Relaxed surfaces of CaHf4N6 (Cmcm)

Miller indices refer to the conventional cell with roughly a = 3.2 Å, b = 10.6 Å, c = 16.8 Å. A slab's termination, or an adsorbate's site, needn't be the most stable one. Unless it was free, the lattice is the bulk crystal's, which may come from another functional.

A (130) slab (10 Ca, 40 Hf and 60 N atoms), relaxed in PBEsol:
110
Lattice="7.0904 0 0 0 16.4101 0 0 0 27.0315" pbc="T T F"
Ca 3.903 4.103 7.544
N 6.318 4.103 7.478
N 1.975 2.459 7.896
N 1.975 5.746 7.896
Hf 7.018 2.34 8.123
Hf 7.018 5.865 8.123
N 4.955 1.264 8.478
N 4.955 6.941 8.478
Hf 2.836 0.829 8.667
Hf 2.836 7.376 8.667
N 0.74 8.264 8.951
N 0.74 16.351 8.951
Hf 5.73 8.845 9.184
Hf 5.73 15.77 9.184
N 3.585 9.45 9.369
N 3.585 15.165 9.369
Hf 1.518 10.37 9.61
Hf 1.518 14.245 9.61
N 2.214 12.308 9.741
N 4.232 4.103 9.836
N 6.531 10.695 9.786
N 6.531 13.92 9.786
Ca 1.924 4.103 9.898
Ca 4.601 12.308 9.869
N 6.998 2.586 10.187
N 6.998 5.619 10.187
Hf 4.909 2.334 10.43
Hf 4.909 5.871 10.43
N 2.823 1.338 10.715
N 2.823 6.867 10.715
Hf 0.729 0.856 10.93
Hf 0.729 7.349 10.93
N 5.722 0.008 11.177
N 5.722 8.197 11.177
Hf 3.625 9.011 11.426
Hf 3.625 15.604 11.426
N 1.516 9.588 11.608
N 1.516 15.027 11.608
Hf 6.494 10.531 11.867
Hf 6.494 14.084 11.867
N 4.429 10.773 12.123
N 4.429 13.842 12.123
N 2.136 4.103 12.244
Ca 6.9 4.103 12.285
Ca 2.423 12.308 12.299
N 0.117 12.308 12.427
N 4.884 2.546 12.556
N 4.884 5.659 12.556
Hf 2.812 2.32 12.806
Hf 2.812 5.885 12.806
N 0.718 1.299 13.059
N 0.718 6.906 13.059
Hf 5.697 0.804 13.274
Hf 5.697 7.401 13.274
N 3.598 0 13.516
N 3.598 8.205 13.516
Hf 1.498 9.009 13.758
Hf 1.498 15.606 13.758
N 6.477 9.504 13.972
N 6.477 15.112 13.972
Hf 4.383 10.525 14.225
Hf 4.383 14.09 14.225
N 2.311 10.751 14.476
N 2.311 13.864 14.476
N 7.078 4.103 14.605
Ca 4.772 4.103 14.732
Ca 0.296 12.308 14.746
N 5.059 12.308 14.787
N 2.766 2.568 14.908
N 2.766 5.637 14.908
Hf 0.701 2.326 15.164
Hf 0.701 5.879 15.164
N 5.679 1.383 15.423
N 5.679 6.822 15.423
Hf 3.57 0.806 15.606
Hf 3.57 7.399 15.606
N 1.474 8.213 15.855
N 1.474 16.402 15.855
Hf 6.466 9.061 16.101
Hf 6.466 15.554 16.101
N 4.372 9.543 16.317
N 4.372 15.072 16.317
Hf 2.286 10.539 16.602
Hf 2.286 14.076 16.602
N 0.197 10.791 16.844
N 0.197 13.824 16.844
Ca 5.271 12.308 17.134
N 0.664 2.49 17.245
Ca 2.595 4.103 17.162
N 0.664 5.715 17.245
N 2.963 12.308 17.195
N 4.981 4.103 17.29
Hf 5.677 2.165 17.422
Hf 5.677 6.04 17.422
N 3.61 1.245 17.662
N 3.61 6.96 17.662
Hf 1.465 0.64 17.847
Hf 1.465 7.565 17.847
N 6.456 0.059 18.08
N 6.456 8.146 18.08
Hf 4.359 9.034 18.365
Hf 4.359 15.581 18.365
N 2.24 9.469 18.553
N 2.24 15.146 18.553
Hf 0.177 10.545 18.909
Hf 0.177 14.07 18.909
N 5.22 10.664 19.136
N 5.22 13.951 19.136
Ca 3.292 12.308 19.487
N 0.878 12.308 19.554
